Relaxed point defects in Au3LiO15Sr10 (Cm)

Each is one defect in a periodic cell, named by the atoms that it adds and removes. Nearby atoms may have rearranged, and its site needn't be the most stable one. Unless it was free, the lattice is the bulk crystal's, which may come from another functional.

One O vacancy (Au9Li3O44Sr30, charge +2), loosely relaxed in r2SCAN+rVV10:
86
Lattice="-7.9275 -6.5213 -0.0816 -7.9275 6.5213 -0.0816 0.9746 0 -13.0442" pbc="T T T"
Sr -12.49 -1.822 -13.162
Sr -6.916 -1.704 -13.08
Sr -11.945 1.793 -13.061
Sr -6.962 1.88 -13.091
O -9.569 2.335 -13.147
O -4.618 -2.494 -13.03
Sr -1.498 -1.839 -13.008
O -13.488 0.114 -11.774
O -2.867 -0.057 -11.676
O -8.126 0.028 -11.746
Sr -9.287 -1.952 -10.718
O -9.265 -4.503 -10.559
O -11.94 -2.017 -10.611
Sr -4.028 -1.939 -10.599
Sr -9.25 1.921 -10.573
O -6.66 -2.031 -10.476
Au -11.93 0.014 -10.523
Sr -4.023 1.91 -10.538
O -11.884 2.04 -10.494
O -6.617 2.042 -10.481
O -9.256 4.481 -10.499
Sr -6.651 4.633 -10.515
Au -6.64 0.006 -10.441
Au -1.35 -0.006 -10.404
Sr -6.6 -4.567 -10.345
O -10.361 -0.034 -9.296
O -5.095 -0.007 -9.18
O 0.168 0.022 -9.101
Sr -8.975 -4.553 -7.956
Sr -11.539 -1.948 -8.023
Li -14.233 -0.046 -8.009
Li -8.943 -0.039 -8.017
Sr -11.514 1.96 -7.976
O -6.28 -4.394 -7.898
O -8.935 -2.121 -7.884
Sr -6.27 -1.929 -7.917
Li -3.672 -0.042 -7.928
Sr -6.274 1.966 -7.927
O -8.932 2.119 -7.885
O -3.64 2.124 -7.857
O -6.289 4.416 -7.874
Sr -8.954 4.568 -7.949
O -3.654 -2.126 -7.793
O -12.732 0.036 -6.651
O -7.481 0.031 -6.548
O -2.232 -0.02 -6.463
Sr -5.95 -4.51 -5.449
O -11.298 -2.038 -5.377
Sr -8.665 -1.949 -5.44
Sr -8.643 1.979 -5.422
Sr -3.395 1.982 -5.387
Sr -5.98 4.582 -5.414
O -8.674 -4.474 -5.283
O -6.015 -2.027 -5.286
Sr -3.379 -1.986 -5.331
Au -11.274 -0.008 -5.335
Au -5.999 0.002 -5.258
O -11.247 2.027 -5.268
O -8.617 4.496 -5.264
Au -0.725 0.006 -5.203
O -5.978 2.044 -5.247
O -14.957 0.185 -4.193
O -4.537 -0.153 -3.876
O -9.857 -0.145 -3.917
Au -13.517 0 -2.789
Au -8.182 -0.003 -2.788
O -8.244 2.03 -2.772
O -2.967 2.043 -2.758
Sr -8.244 -4.493 -2.728
O -8.154 -2.037 -2.747
Au -2.891 0.022 -2.721
O -5.634 4.491 -2.732
O -5.59 -4.499 -2.609
O -2.89 -2.012 -2.612
Sr -10.817 1.927 -2.514
Sr -5.592 1.972 -2.515
Sr -8.216 4.573 -2.526
Sr -10.826 -1.991 -2.431
Sr -5.53 -1.985 -2.373
O -12.062 -0.077 -1.479
O -6.741 0.043 -1.473
O -1.39 0.127 -1.446
O -10.109 -2.579 -0.181
Sr -2.946 1.758 -0.055
O -5.29 2.358 -0.1
O -7.948 4.255 -0.109

One Sr vacancy (Au9Li3O45Sr29, charge -2), loosely relaxed in r2SCAN+rVV10:
86
Lattice="-7.9275 -6.5213 -0.0816 -7.9275 6.5213 -0.0816 0.9746 0 -13.0442" pbc="T T T"
O -6.935 -4.23 -13.1
Sr -12.213 -1.894 -13.122
Sr -6.894 1.842 -13.069
Sr -12.267 1.859 -13.116
O -9.587 2.313 -13.142
O -6.766 4.18 -13.112
Sr -6.76 -1.863 -13.028
Sr -1.695 1.879 -12.991
Sr -2.093 -1.849 -12.893
O -13.391 -0.018 -11.794
O -8.078 0.006 -11.784
O -2.825 0.097 -11.658
Sr -9.293 -1.91 -10.72
Sr -9.321 1.959 -10.704
Sr -6.646 4.603 -10.673
Sr -6.592 -4.567 -10.598
O -11.898 1.936 -10.559
O -9.258 -4.466 -10.496
O -11.912 -2.109 -10.528
Au -11.899 -0.06 -10.51
Sr -4.033 1.837 -10.518
O -6.641 2.039 -10.476
O -9.151 4.503 -10.535
O -6.775 -2.032 -10.439
Au -6.662 -0.008 -10.403
Au -1.318 0.008 -10.41
O -10.34 -0.02 -9.254
O 0.248 0.015 -9.147
O -5.231 0.102 -9.012
Li -14.217 -0.043 -8.057
Sr -11.537 2.015 -8.058
Sr -8.878 -4.54 -8.004
Sr -11.548 -1.96 -8.003
Sr -6.142 -1.969 -8.012
Li -3.662 -0.161 -8.035
Li -8.933 -0.054 -7.995
Sr -8.924 4.58 -8.018
O -6.259 -4.406 -7.859
Sr -6.333 1.998 -7.909
O -8.964 -2.121 -7.807
O -8.949 2.147 -7.849
O -3.625 2.149 -7.837
O -6.293 4.421 -7.799
O -3.644 -2.125 -7.644
O -12.783 -0.01 -6.602
O -2.099 0.052 -6.586
O -7.566 0.036 -6.467
Sr -5.987 -4.523 -5.437
Sr -8.638 -1.972 -5.423
Sr -3.297 -1.962 -5.353
Sr -8.685 1.997 -5.394
Sr -3.312 1.986 -5.433
Sr -6.02 4.536 -5.357
O -8.58 -4.484 -5.278
O -11.273 -2.029 -5.304
O -6.006 -2.022 -5.287
Au -11.296 0.006 -5.323
Au -6.023 0.018 -5.256
O -11.296 2.039 -5.336
O -8.629 4.489 -5.339
Au -0.68 0.001 -5.233
O -5.998 2.053 -5.249
O -4.313 0.042 -4.201
O -15.236 -0.13 -3.871
O -9.89 0.097 -3.892
O -5.627 -4.512 -2.794
O -8.227 -2.038 -2.77
Au -13.504 -0.015 -2.838
Au -8.196 0.005 -2.783
O -2.971 -2.028 -2.694
Au -2.976 0.001 -2.675
O -8.214 2.041 -2.725
O -2.932 2.039 -2.678
O -5.557 4.476 -2.7
Sr -5.586 -1.986 -2.63
Sr -10.816 -1.928 -2.45
Sr -8.225 -4.593 -2.392
Sr -10.864 1.991 -2.427
Sr -5.522 1.989 -2.444
Sr -8.277 4.559 -2.3
O -12.067 0.027 -1.52
O -6.695 -0.003 -1.548
O -1.61 -0.028 -1.29
O -5.344 -2.381 -0.399
O -10.585 -2.277 -0.119
O -5.257 2.259 -0.085

One Au vacancy (Au8Li3O45Sr30, charge -3), loosely relaxed in r2SCAN+rVV10:
86
Lattice="-7.9275 -6.5213 -0.0816 -7.9275 6.5213 -0.0816 0.9746 0 -13.0442" pbc="T T T"
Sr -12.155 -1.857 -13.157
Sr -12.156 1.855 -13.156
O -6.955 -4.211 -13.124
O -4.271 -2.316 -13.072
Sr -7.054 -1.853 -13.104
Sr -7.054 1.85 -13.103
O -4.271 2.314 -13.072
O -6.955 4.209 -13.124
Sr -1.701 -1.889 -13.038
Sr -1.701 1.887 -13.037
O -13.366 -0.001 -11.811
O -8.178 -0.001 -11.693
O -2.84 -0.001 -11.655
Sr -6.617 -4.602 -10.621
Sr -9.313 -1.923 -10.582
Sr -4.01 -1.929 -10.56
Sr -9.313 1.921 -10.581
Sr -4.01 1.927 -10.559
Sr -6.617 4.6 -10.622
O -9.254 -4.486 -10.515
O -11.899 -2.033 -10.523
O -6.642 -2.032 -10.497
Au -11.902 -0.001 -10.489
Au -6.64 -0.001 -10.461
O -11.899 2.031 -10.523
O -6.642 2.03 -10.497
O -9.254 4.484 -10.516
Au -1.32 -0.001 -10.398
O -10.382 -0.001 -9.203
O -5.073 -0.001 -9.228
O 0.252 -0.001 -9.162
Sr -8.862 -4.535 -7.951
Li -14.183 -0.003 -7.999
Li -8.916 -0.001 -8.005
Li -3.609 -0.001 -7.992
Sr -8.863 4.533 -7.951
O -6.305 -4.308 -7.933
O -8.926 -2.089 -7.934
O -3.637 -2.085 -7.872
Sr -6.266 -1.944 -7.91
Sr -6.265 1.943 -7.91
O -8.926 2.087 -7.934
O -3.637 2.083 -7.872
O -6.305 4.306 -7.933
Sr -11.565 -1.899 -7.819
Sr -11.564 1.897 -7.817
O -12.895 -0.001 -6.659
O -7.489 0 -6.594
O -2.052 -0.001 -6.627
Sr -5.825 -4.614 -5.385
Sr -8.794 -1.939 -5.427
Sr -3.369 -1.859 -5.372
Sr -8.795 1.938 -5.426
Sr -3.37 1.857 -5.372
Sr -5.823 4.612 -5.386
O -8.584 -4.494 -5.308
O -11.252 -2.387 -5.285
O -6.017 -2.032 -5.272
Au -6.04 -0.001 -5.27
Au -0.638 -0.001 -5.254
O -6.016 2.03 -5.271
O -11.253 2.385 -5.284
O -8.584 4.492 -5.307
O -9.742 -0.001 -4.078
O -15.238 0.001 -3.856
O -4.631 -0.002 -3.819
Au -13.505 -0.001 -2.826
Au -8.225 -0.001 -2.795
O -5.605 -4.492 -2.696
O -8.249 -2.041 -2.735
Sr -10.881 -1.931 -2.74
Au -2.943 -0.001 -2.678
Sr -10.881 1.929 -2.739
O -8.249 2.038 -2.736
O -5.605 4.49 -2.696
O -2.956 -2.024 -2.65
O -2.956 2.023 -2.65
Sr -8.223 -4.549 -2.465
Sr -8.223 4.547 -2.466
Sr -5.593 -1.949 -2.403
Sr -5.593 1.947 -2.404
O -12.006 -0.001 -1.588
O -6.808 -0.001 -1.396
O -1.501 -0.001 -1.37
O -10.579 -2.284 -0.118
O -10.579 2.282 -0.118

One interstitial O atom (Au9Li3O46Sr30, charge -2), loosely relaxed in r2SCAN+rVV10:
88
Lattice="-7.9275 -6.5213 -0.0816 -7.9275 6.5213 -0.0816 0.9746 0 -13.0442" pbc="T T T"
Sr -12.269 -1.859 -13.156
Sr -12.268 1.852 -13.155
O -6.952 -4.224 -13.107
Sr -6.967 -1.865 -13.091
Sr -6.968 1.86 -13.091
O -6.953 4.219 -13.109
Sr -1.686 -1.875 -13.046
Sr -1.687 1.87 -13.046
O -13.454 -0.002 -11.794
O -8.061 -0.003 -11.736
O -2.834 -0.004 -11.708
Sr -9.255 -1.929 -10.66
Sr -9.255 1.923 -10.656
Sr -6.639 -4.614 -10.599
O -11.903 -2.034 -10.564
Sr -3.974 -1.947 -10.603
Au -11.9 -0.003 -10.579
Sr -3.975 1.94 -10.603
O -11.902 2.027 -10.561
Sr -6.638 4.608 -10.599
O -9.268 -4.497 -10.544
O -6.556 -2.037 -10.526
Au -6.553 -0.003 -10.472
O -6.556 2.032 -10.525
O -9.266 4.491 -10.546
Au -1.335 -0.003 -10.43
O -10.283 -0.004 -9.448
O -4.987 -0.003 -9.22
O 0.204 -0.002 -9.154
O -8.784 -2.237 -8.102
Li -8.919 -0.014 -8.104
O -8.783 2.233 -8.099
Sr -8.918 -4.583 -7.985
Sr -6.211 -2.021 -7.983
Li -14.245 -0.006 -7.991
Sr -6.212 2.014 -7.982
Sr -8.916 4.579 -7.986
O -6.258 -4.451 -7.872
Sr -11.461 -1.806 -7.921
Li -3.645 -0.01 -7.914
Sr -11.459 1.799 -7.919
O -6.258 4.446 -7.872
O -3.598 -2.221 -7.801
O -3.598 2.217 -7.803
O -10.046 -0.005 -6.728
O -7.293 -0.005 -6.739
O -2.274 -0.003 -6.509
O -13.042 -0.001 -6.409
Sr -8.781 -1.774 -5.637
Sr -8.782 1.764 -5.637
Sr -6.115 -4.51 -5.361
Sr -6.115 4.506 -5.362
O -8.709 -4.473 -5.324
O -5.981 -2.028 -5.313
Sr -3.391 -2.013 -5.343
Au -5.933 -0.003 -5.347
O -5.984 2.023 -5.314
Sr -3.393 2.005 -5.345
O -8.707 4.468 -5.324
O -11.456 -2.066 -5.176
Au -0.779 -0.003 -5.232
O -11.453 2.059 -5.175
Au -11.537 -0.003 -5.084
O -9.767 -0.01 -4.011
O -15.256 0.001 -3.932
O -4.622 0.001 -3.815
Au -13.549 -0.003 -2.814
O -5.651 -4.478 -2.674
O -8.244 -2.04 -2.696
O -2.958 -2.035 -2.678
Au -8.249 -0.004 -2.705
Au -2.928 -0.002 -2.714
O -8.246 2.032 -2.699
O -2.957 2.031 -2.679
O -5.653 4.473 -2.676
Sr -10.854 -1.954 -2.509
Sr -10.854 1.95 -2.509
Sr -8.229 -4.554 -2.445
Sr -5.585 -1.949 -2.423
Sr -5.586 1.946 -2.422
Sr -8.231 4.548 -2.448
O -12.079 -0.003 -1.519
O -6.763 -0.001 -1.414
O -1.498 -0.003 -1.389
O -10.551 -2.294 -0.131
O -5.251 -2.315 -0.057
O -10.551 2.289 -0.13
O -5.25 2.31 -0.056

One interstitial O atom (Au9Li3O46Sr30, charge -1, atomic moments summing to 0.9 μB), loosely relaxed in r2SCAN+rVV10:
88
Lattice="-7.9275 -6.5213 -0.0816 -7.9275 6.5213 -0.0816 0.9746 0 -13.0442" pbc="T T T"
Sr -12.259 -1.858 -13.154
Sr -12.259 1.852 -13.154
O -6.945 -4.229 -13.116
Sr -6.963 -1.867 -13.086
Sr -6.964 1.862 -13.086
O -6.945 4.224 -13.117
Sr -1.684 -1.868 -13.043
Sr -1.685 1.862 -13.043
O -13.437 -0.003 -11.794
O -8.074 -0.003 -11.737
O -2.833 -0.003 -11.703
Sr -9.265 -1.928 -10.663
Sr -9.265 1.923 -10.661
Sr -6.642 -4.615 -10.611
O -11.906 -2.034 -10.559
Sr -3.984 -1.938 -10.612
Au -11.899 -0.002 -10.564
Sr -3.984 1.932 -10.611
O -11.906 2.029 -10.559
Sr -6.642 4.609 -10.612
O -9.268 -4.496 -10.539
O -6.576 -2.038 -10.516
Au -6.572 -0.003 -10.467
O -6.576 2.032 -10.515
O -9.268 4.49 -10.539
Au -1.336 -0.003 -10.423
O -10.29 -0.003 -9.411
O -5.007 -0.003 -9.213
O 0.204 -0.003 -9.148
Li -8.914 -0.012 -8.092
Sr -8.924 -4.578 -7.989
O -8.821 -2.202 -8.041
Sr -6.221 -2.007 -7.981
Sr -11.502 -1.852 -7.955
Li -14.246 -0.004 -8.001
Sr -11.5 1.847 -7.955
Sr -6.22 2.001 -7.98
O -8.821 2.197 -8.039
Sr -8.923 4.572 -7.988
O -6.26 -4.448 -7.853
Li -3.646 -0.009 -7.921
O -6.261 4.443 -7.854
O -3.613 -2.203 -7.8
O -3.613 2.199 -7.8
O -10.124 -0.001 -6.717
O -7.333 -0.004 -6.712
O -2.259 -0.003 -6.51
O -12.974 -0.003 -6.424
Sr -8.742 -1.833 -5.586
Sr -8.743 1.824 -5.585
Sr -6.109 -4.504 -5.364
Sr -6.108 4.497 -5.365
O -8.698 -4.477 -5.325
O -5.997 -2.028 -5.306
Sr -3.39 -2.001 -5.344
Au -5.959 -0.004 -5.331
O -5.998 2.022 -5.307
Sr -3.392 1.994 -5.345
O -8.697 4.471 -5.324
O -11.422 -2.058 -5.196
Au -0.763 -0.003 -5.237
O -11.422 2.052 -5.193
Au -11.5 -0.003 -5.099
O -15.224 -0.001 -3.952
O -9.755 -0.01 -4.05
O -4.62 -0.001 -3.831
Au -13.523 -0.003 -2.834
O -5.627 -4.486 -2.696
O -8.242 -2.036 -2.714
O -2.952 -2.034 -2.685
Au -8.251 -0.004 -2.721
Au -2.925 -0.002 -2.721
O -8.245 2.029 -2.717
O -2.951 2.028 -2.685
O -5.628 4.48 -2.697
Sr -10.843 -1.973 -2.495
Sr -10.843 1.967 -2.493
Sr -8.221 -4.56 -2.447
Sr -5.579 -1.954 -2.426
Sr -5.579 1.949 -2.426
Sr -8.222 4.554 -2.448
O -12.059 -0.003 -1.543
O -6.781 -0.002 -1.434
O -1.496 -0.003 -1.398
O -10.554 -2.299 -0.125
O -5.261 -2.311 -0.062
O -10.554 2.293 -0.124
O -5.261 2.305 -0.061

One interstitial Li atom (Au9Li4O45Sr30, charge +1), relaxed in r2SCAN+rVV10:
88
Lattice="-7.9275 -6.5213 -0.0816 -7.9275 6.5213 -0.0816 0.9746 0 -13.0442" pbc="T T T"
O -6.984 -4.205 -13.089
O -4.283 -2.327 -13.087
O -9.594 -2.056 -13.135
Sr -12.304 -1.865 -13.128
Sr -6.887 -1.871 -13.055
Li -9.567 -0.011 -13.057
Sr -12.305 1.856 -13.129
Sr -6.89 1.862 -13.056
O -9.597 2.05 -13.133
O -4.285 2.318 -13.086
O -6.982 4.197 -13.09
Sr -1.697 -1.944 -12.997
Sr -1.699 1.936 -12.996
O -13.403 -0.005 -11.771
O -8.16 -0.004 -11.726
O -2.832 -0.004 -11.682
Sr -6.653 -4.617 -10.6
Sr -4.013 -1.917 -10.565
Sr -4.011 1.908 -10.564
Sr -6.654 4.607 -10.6
O -9.278 -4.49 -10.501
O -11.908 -2.04 -10.523
O -6.638 -2.035 -10.461
Sr -9.277 -1.944 -10.53
Au -11.896 -0.005 -10.5
Sr -9.277 1.935 -10.534
O -11.908 2.03 -10.523
O -6.638 2.026 -10.461
O -9.278 4.48 -10.502
Au -6.65 -0.004 -10.439
Au -1.341 -0.004 -10.399
O -10.363 -0.004 -9.214
O -5.115 -0.004 -9.185
O 0.215 -0.005 -9.135
Sr -8.893 -4.573 -7.952
Sr -11.585 -1.972 -7.97
Li -14.235 -0.006 -8.02
Sr -11.585 1.963 -7.969
Sr -8.894 4.564 -7.952
O -8.934 -2.131 -7.861
Sr -6.279 -1.967 -7.898
Li -8.958 -0.003 -7.929
Li -3.657 -0.003 -7.939
Sr -6.281 1.958 -7.898
O -8.934 2.122 -7.858
O -6.29 -4.397 -7.821
O -3.658 -2.112 -7.829
O -3.659 2.103 -7.827
O -6.289 4.388 -7.822
O -12.794 -0.005 -6.582
O -7.528 -0.005 -6.481
O -2.134 -0.005 -6.54
Sr -6.018 -4.538 -5.358
Sr -8.649 -1.982 -5.388
Sr -3.337 -1.975 -5.387
Sr -8.65 1.973 -5.388
Sr -3.337 1.966 -5.386
Sr -6.018 4.53 -5.358
O -8.626 -4.491 -5.277
O -11.285 -2.04 -5.307
Au -11.299 -0.005 -5.313
O -11.286 2.03 -5.306
O -8.625 4.483 -5.276
O -5.994 -2.04 -5.227
Au -6.022 -0.004 -5.213
Au -0.694 -0.004 -5.208
O -5.995 2.032 -5.227
O -4.328 -0.003 -4.146
O -15.166 -0.003 -3.901
O -9.851 -0.004 -3.917
Au -13.477 -0.005 -2.795
O -5.578 -4.495 -2.688
O -8.217 -2.044 -2.715
Au -8.198 -0.005 -2.74
O -8.216 2.033 -2.714
O -5.579 4.485 -2.688
O -2.953 -2.041 -2.645
Au -2.969 -0.004 -2.645
O -2.951 2.032 -2.644
Sr -10.851 -1.98 -2.531
Sr -10.849 1.97 -2.529
Sr -8.225 -4.59 -2.41
Sr -5.542 -1.976 -2.432
Sr -5.541 1.965 -2.432
Sr -8.226 4.58 -2.411
O -12.018 -0.005 -1.487
O -6.721 -0.005 -1.47
O -1.568 -0.004 -1.298

One interstitial Sr atom (Au9Li3O45Sr31, charge +2), loosely relaxed in r2SCAN+rVV10:
88
Lattice="-7.9275 -6.5213 -0.0816 -7.9275 6.5213 -0.0816 0.9746 0 -13.0442" pbc="T T T"
Sr -7.011 -1.863 -13.104
Sr -12.254 -1.84 -13.128
Sr -12.249 1.918 -13.126
Sr -7.008 1.941 -13.106
Sr 0.536 0.048 -12.697
O -8.125 0.041 -11.773
O -13.441 0.04 -11.653
O -2.82 0.041 -11.708
Sr -9.297 -1.882 -10.686
Sr -9.295 1.962 -10.679
O -9.251 -4.454 -10.551
Sr -4.027 -1.856 -10.554
O -11.906 -1.993 -10.527
O -6.644 -1.988 -10.496
Au -11.884 0.04 -10.481
Au -6.644 0.041 -10.478
Sr -4.023 1.937 -10.549
O -11.905 2.072 -10.525
O -6.642 2.071 -10.496
O -9.254 4.535 -10.549
Au -1.356 0.041 -10.389
Sr -6.59 -4.457 -10.321
Sr -6.595 4.535 -10.332
O -10.321 0.04 -9.288
O -5.106 0.043 -9.197
O 0.17 0.042 -9.096
Sr -11.524 -1.927 -8.002
Li -14.244 0 -8.006
Li -8.945 0.013 -8.012
Sr -11.523 2.009 -8.001
Sr -9 -4.514 -7.94
O -6.309 -4.325 -7.897
O -8.954 -2.095 -7.892
O -3.673 -2.074 -7.856
Sr -6.311 -1.882 -7.925
Li -3.705 0.023 -7.911
Sr -6.313 1.968 -7.926
O -8.955 2.185 -7.892
O -3.672 2.162 -7.857
O -6.307 4.419 -7.898
Sr -9.005 4.599 -7.939
O -12.747 0.041 -6.731
O -7.535 0.047 -6.585
O -2.339 0.039 -6.433
Sr -6.006 -4.501 -5.468
Sr -6.005 4.578 -5.458
O -11.311 -1.992 -5.366
Sr -3.444 -1.958 -5.372
Sr -8.702 -1.93 -5.442
Au -11.322 0.04 -5.386
Sr -8.705 2.011 -5.443
Sr -3.44 2.036 -5.381
O -11.313 2.071 -5.366
O -8.699 -4.443 -5.314
O -6.056 -1.992 -5.295
Au -6.063 0.039 -5.295
O -6.047 2.07 -5.285
O -8.697 4.522 -5.311
Au -0.798 0.039 -5.214
O -14.933 0.041 -4.366
O -9.952 0.042 -3.928
O -4.764 0.01 -3.778
O -5.662 -4.451 -2.766
O -8.306 -1.985 -2.772
O -3.039 -1.999 -2.752
Au -13.63 0.038 -2.826
Au -8.284 0.039 -2.782
Au -3.022 0.038 -2.826
O -8.304 2.063 -2.77
O -3.049 2.076 -2.76
O -5.665 4.525 -2.764
Sr -8.268 -4.433 -2.658
Sr -8.27 4.512 -2.651
Sr -10.945 -1.874 -2.523
Sr -5.681 -1.939 -2.452
Sr -10.944 1.952 -2.52
Sr -5.68 2.005 -2.462
O -1.481 0.045 -1.674
O -12.213 0.038 -1.49
O -6.872 0.037 -1.445
O -7.877 -4.272 -0.249
O -7.885 4.356 -0.235
O -10.625 -2.263 -0.136
O -5.335 -2.257 -0.054
Sr -2.943 -1.895 -0.104
Sr -2.951 1.973 -0.107
O -10.625 2.34 -0.133
O -5.339 2.335 -0.061

One interstitial Au atom (Au10Li3O45Sr30, charge +3), loosely relaxed in r2SCAN+rVV10:
88
Lattice="-7.9275 -6.5213 -0.0816 -7.9275 6.5213 -0.0816 0.9746 0 -13.0442" pbc="T T T"
O -9.558 2.318 -13.151
O -4.334 -2.358 -13.064
Sr -12.09 -1.899 -13.115
Sr -6.976 -1.931 -13.055
Sr -12.094 1.86 -13.113
Sr -6.972 1.891 -13.054
O -4.336 2.319 -13.064
Sr -1.809 -1.898 -13.039
Sr -1.802 1.861 -13.034
O -8.088 -0.019 -11.758
O -2.815 -0.019 -11.685
O -13.677 0.019 -11.637
O -11.936 -2.041 -10.556
Sr -9.275 -1.938 -10.631
Au -11.941 -0.018 -10.561
Sr -9.273 1.901 -10.633
O -9.262 -4.501 -10.499
O -6.621 -2.049 -10.478
Sr -3.998 -1.916 -10.547
Au -6.613 -0.017 -10.452
Sr -4 1.879 -10.55
O -11.926 2.004 -10.549
O -6.622 2.016 -10.478
O -9.256 4.466 -10.504
Au -1.322 -0.018 -10.392
Sr -6.655 4.517 -10.352
Sr -6.662 -4.539 -10.342
O -10.424 -0.024 -9.342
O -5.064 -0.019 -9.178
O 0.154 -0.016 -9.037
Sr -11.539 -1.979 -7.981
Li -14.245 0.008 -7.967
Li -8.909 -0.018 -8.014
Sr -11.532 1.94 -7.979
Sr -8.981 -4.567 -7.916
O -6.275 -4.406 -7.858
O -8.929 -2.072 -7.918
Sr -6.219 -1.948 -7.908
Li -3.65 -0.025 -7.888
Sr -6.22 1.909 -7.912
O -8.931 2.029 -7.912
O -6.277 4.36 -7.865
Sr -8.969 4.527 -7.921
O -3.631 -2.153 -7.798
O -3.632 2.116 -7.793
O -12.711 -0.023 -6.634
O -7.354 -0.023 -6.555
O -2.259 -0.02 -6.4
Sr -8.596 -1.975 -5.461
Sr -8.595 1.93 -5.46
Sr -5.926 -4.568 -5.422
Sr -5.923 4.524 -5.43
O -8.621 -4.504 -5.27
O -11.233 -2.055 -5.301
Sr -3.352 -2.024 -5.325
Au -11.261 -0.021 -5.305
O -11.237 2.011 -5.301
Sr -3.356 1.98 -5.322
O -8.62 4.459 -5.273
O -5.943 -2.053 -5.215
Au -5.926 -0.023 -5.218
Au -0.723 -0.022 -5.177
O -5.946 2.008 -5.214
O -14.874 -0.029 -4.283
O -9.594 -0.019 -4.193
O -4.59 -0.017 -3.66
Au -13.52 -0.023 -2.778
Sr -8.155 -4.475 -2.7
O -5.58 -4.505 -2.685
O -8.231 -2.048 -2.696
Au -8.244 -0.023 -2.689
Au -2.878 -0.023 -2.663
O -8.228 2.001 -2.69
Sr -8.146 4.423 -2.706
O -5.573 4.457 -2.688
O -2.905 -2.052 -2.648
O -2.898 2.006 -2.641
Sr -10.827 -1.961 -2.522
Sr -10.826 1.921 -2.519
Sr -5.586 -1.968 -2.388
Sr -5.581 1.919 -2.384
O -1.138 -0.041 -1.674
O -12.044 -0.02 -1.501
O -6.855 -0.024 -1.328
O -7.949 -4.515 -0.107
O -10.533 -2.353 -0.109
O -7.911 4.477 -0.09
Au -7.932 6.503 -0.089

One interstitial Au atom (Au10Li3O45Sr30, charge +1), relaxed in r2SCAN+rVV10:
88
Lattice="-7.9275 -6.5213 -0.0816 -7.9275 6.5213 -0.0816 0.9746 0 -13.0442" pbc="T T T"
Au -14.755 -0.002 -13.184
O -6.858 -4.465 -13.117
Sr -12.078 -1.89 -13.098
Sr -6.912 -1.926 -13.101
Sr -12.077 1.888 -13.099
Sr -6.912 1.923 -13.101
O -6.858 4.461 -13.119
O -8.032 -0.002 -11.826
O -2.814 -0.003 -11.671
O -13.426 -0.002 -11.595
Sr -9.215 -1.938 -10.65
Sr -9.214 1.935 -10.649
O -9.222 -4.491 -10.526
O -11.831 -2.04 -10.525
O -6.585 -2.037 -10.511
Sr -3.965 -1.904 -10.536
Au -11.802 -0.002 -10.478
Au -6.581 -0.002 -10.494
Sr -3.965 1.899 -10.536
O -11.832 2.036 -10.525
O -6.585 2.033 -10.511
O -9.222 4.488 -10.528
Sr -6.594 -4.561 -10.395
Au -1.286 -0.002 -10.422
Sr -6.595 4.557 -10.396
O -10.239 -0.002 -9.282
O -5.079 -0.002 -9.18
O 0.222 -0.001 -9.103
Sr -11.487 -1.99 -7.992
Li -14.189 -0.001 -8.014
Li -8.906 -0.003 -7.987
Sr -11.489 1.986 -7.993
Sr -8.956 -4.591 -7.94
O -6.255 -4.395 -7.892
O -8.929 -2.195 -7.92
Sr -6.289 -1.94 -7.922
Li -3.68 -0.002 -7.907
Sr -6.292 1.935 -7.923
O -8.931 2.192 -7.919
O -6.253 4.39 -7.893
Sr -8.954 4.588 -7.941
O -3.641 -2.103 -7.832
O -3.643 2.099 -7.83
O -12.694 -0.002 -6.699
O -7.624 -0.002 -6.63
O -2.231 -0.002 -6.455
Sr -8.66 -1.973 -5.452
Sr -8.658 1.968 -5.452
Sr -5.955 -4.545 -5.442
Au -11.266 -0.002 -5.355
Sr -5.956 4.541 -5.443
O -8.625 -4.489 -5.28
O -6.041 -2.057 -5.299
O -11.264 -2.037 -5.344
Sr -3.398 -1.947 -5.337
Au -6.105 -0.002 -5.319
Sr -3.396 1.943 -5.336
O -11.263 2.033 -5.344
O -6.04 2.053 -5.299
O -8.627 4.484 -5.282
Au -0.729 -0.002 -5.191
O -14.893 -0.004 -4.273
O -4.607 -0.002 -4.046
O -9.856 -0.002 -3.922
Au -13.533 -0.002 -2.775
Au -8.191 -0.002 -2.758
Au -2.889 -0.002 -2.764
O -5.595 -4.485 -2.704
O -2.918 -2.093 -2.705
O -8.204 -2.038 -2.731
O -8.205 2.034 -2.73
O -2.919 2.089 -2.703
O -5.594 4.481 -2.703
Sr -8.217 -4.514 -2.644
Sr -8.215 4.51 -2.645
Sr -10.838 -1.937 -2.509
Sr -5.522 -1.936 -2.481
Sr -10.84 1.934 -2.51
Sr -5.524 1.932 -2.48
O -12.082 -0.002 -1.468
O -6.766 -0.002 -1.432
O -1.296 -0.002 -1.384
O -10.484 -2.353 -0.115
O -5.285 -2.315 -0.063
O -10.484 2.348 -0.115
O -5.284 2.311 -0.062
Sr -2.761 -1.841 -0.048
Sr -2.761 1.835 -0.047
